Relaxed structures: Fm-3m Na2O(110) on I-42d CuGaSe2(110)

2 cells of Na2O(110) on 1 of CuGaSe2(110), with [1-12] along [1-11]; the film is strained by +2.4% and +1.1% in the plane and −1.1% along its normal. The learned potential PET-MAD placed the film on the substrate, for up to three pairs of terminations. DFT then relaxed up to 6 Å on each side of the interface, with the rest of the substrate held and the rest of the film rigid, and the same atoms of each slab alone.

The interface (12 Cu, 12 Ga, 40 Na, 20 O and 24 Se atoms), relaxed in r2SCAN+rVV10:
108
Lattice="6.7912 0 0 -2.1829 6.4309 0 0 0 56" pbc="T T F"
Se 3.39 2.473 7.363
Se -1.146 5.7 7.704
Ga 3.076 0.388 8.283
Cu 5.298 3.41 8.308
Cu 2.5 3.028 9.504
Ga 6.724 0.004 9.702
Se 0.098 2.423 9.717
Se 2.306 5.522 9.713
Se 3.437 2.401 11.648
Ga -1.067 3.226 11.673
Se -1.071 5.647 11.693
Cu 1.205 6.423 11.658
Se 2.343 5.639 13.636
Cu 0 0 13.651
Se 0.021 2.399 13.667
Ga 2.304 3.215 13.651
Ga 3.396 0 15.629
Se 3.435 2.424 15.645
Cu -1.091 3.215 15.629
Se -1.07 5.615 15.614
Ga 0 0 17.607
Se 0.039 2.424 17.592
Cu 2.304 3.215 17.607
Se 2.326 5.615 17.622
Cu 3.396 0 19.585
Se 3.417 2.399 19.57
Ga -1.091 3.215 19.585
Se -1.052 5.639 19.6
Se 2.343 5.639 21.548
Cu 0 0 21.563
Se 0.021 2.399 21.578
Ga 2.304 3.215 21.563
Ga 3.396 0 23.541
Cu -1.091 3.215 23.541
Se -1.07 5.615 23.525
Se 3.435 2.424 23.556
Se 0.069 2.423 25.448
Se 2.347 5.58 25.484
Ga -2.177 6.43 25.537
Cu 2.347 3.174 25.578
Ga 5.674 3.243 27.368
Cu 1.179 6.427 27.352
Se 3.432 2.376 27.57
Se -1.059 5.651 27.563
Se 0.084 2.36 29.268
Se 2.377 5.669 29.267
Ga 2.316 3.332 29.577
Cu -2.106 6.333 29.682
Na 2.693 0.354 30.936
Na 5.225 3.776 31.091
O 2.81 2.862 31.33
O -1.613 6.063 31.624
Na 0.666 1.891 31.807
Na 3.04 5.264 31.799
Na 3.973 2.02 33.217
O -0.55 2.86 33.428
Na -0.49 5.291 33.391
Na 1.656 3.724 33.474
O 1.777 6.071 33.479
Na 6.167 0.48 33.563
Na 2.818 0.48 35.316
O 2.828 2.872 35.287
Na 5.092 3.661 35.29
Na 0.577 2.07 35.379
Na 2.876 5.265 35.39
O -1.646 6.09 35.361
Na 6.196 0.466 37.258
Na 3.961 2.067 37.258
O -0.563 2.873 37.256
Na 1.709 3.681 37.258
Na -0.526 5.282 37.258
O 1.741 6.089 37.256
Na 2.8 0.466 39.169
Na 0.565 2.067 39.169
O 2.832 2.873 39.167
Na 5.104 3.681 39.169
Na 2.869 5.282 39.169
O -1.655 6.089 39.167
Na 6.196 0.466 41.08
Na 3.961 2.067 41.079
O -0.563 2.873 41.077
Na 1.709 3.681 41.08
Na -0.526 5.282 41.079
O 1.741 6.089 41.077
Na 2.8 0.466 42.99
Na 0.565 2.067 42.99
O 2.832 2.873 42.988
Na 5.104 3.681 42.99
Na 2.869 5.282 42.99
O -1.655 6.089 42.988
Na 6.195 0.468 44.888
Na 3.967 2.063 44.887
O -0.56 2.874 44.868
Na 1.708 3.683 44.888
Na -0.52 5.278 44.887
O 1.744 6.089 44.868
Na 2.795 0.471 46.775
Na 0.572 2.064 46.775
Na 5.099 3.687 46.775
Na 2.876 5.28 46.775
O 2.836 2.874 46.86
O -1.651 6.089 46.86
O -0.558 2.877 48.571
O 1.747 6.092 48.571
Na 6.115 0.53 48.722
Na 4.059 2 48.716
Na 1.628 3.746 48.722
Na -0.429 5.215 48.716

The strained slab of Fm-3m Na2O(110) alone (40 Na and 20 O atoms), relaxed in r2SCAN+rVV10:
60
Lattice="6.7912 0 0 -2.1829 6.4309 0 0 0 30.24" pbc="T T F"
Na 2.687 0.544 6.521
Na 0.631 2.013 6.528
Na 4.991 3.759 6.521
Na 2.935 5.229 6.528
O 2.806 2.889 6.672
O -1.681 6.105 6.672
O -0.591 2.888 8.383
O 1.713 6.103 8.383
Na 6.16 0.484 8.469
Na 3.937 2.078 8.469
Na 1.673 3.7 8.469
Na -0.55 5.293 8.469
Na 2.765 0.483 10.356
Na 0.537 2.078 10.357
O 2.802 2.888 10.376
Na 5.069 3.699 10.356
Na 2.842 5.294 10.357
O -1.685 6.104 10.376
Na 6.163 0.48 12.255
Na 3.928 2.081 12.255
O -0.596 2.888 12.253
Na 1.676 3.695 12.255
Na -0.559 5.296 12.255
O 1.708 6.103 12.253
Na 2.767 0.48 14.166
Na 0.532 2.081 14.165
O 2.8 2.888 14.163
Na 5.072 3.695 14.166
Na 2.837 5.296 14.165
O -1.687 6.103 14.163
Na 6.163 0.48 16.076
Na 3.928 2.081 16.076
O -0.596 2.888 16.074
Na 1.676 3.695 16.076
Na -0.559 5.296 16.076
O 1.708 6.103 16.074
Na 2.767 0.48 17.987
Na 0.532 2.081 17.986
O 2.8 2.888 17.984
Na 5.072 3.695 17.987
Na 2.837 5.296 17.986
O -1.687 6.103 17.984
Na 6.162 0.482 19.885
Na 3.934 2.077 19.883
O -0.593 2.888 19.864
Na 1.675 3.698 19.885
Na -0.553 5.292 19.883
O 1.711 6.104 19.864
Na 2.762 0.485 21.772
Na 0.54 2.079 21.771
Na 5.066 3.701 21.772
Na 2.844 5.294 21.771
O 2.804 2.888 21.856
O -1.683 6.103 21.856
O -0.59 2.891 23.568
O 1.714 6.106 23.568
Na 6.082 0.545 23.719
Na 4.026 2.014 23.713
Na 1.595 3.76 23.719
Na -0.461 5.229 23.713
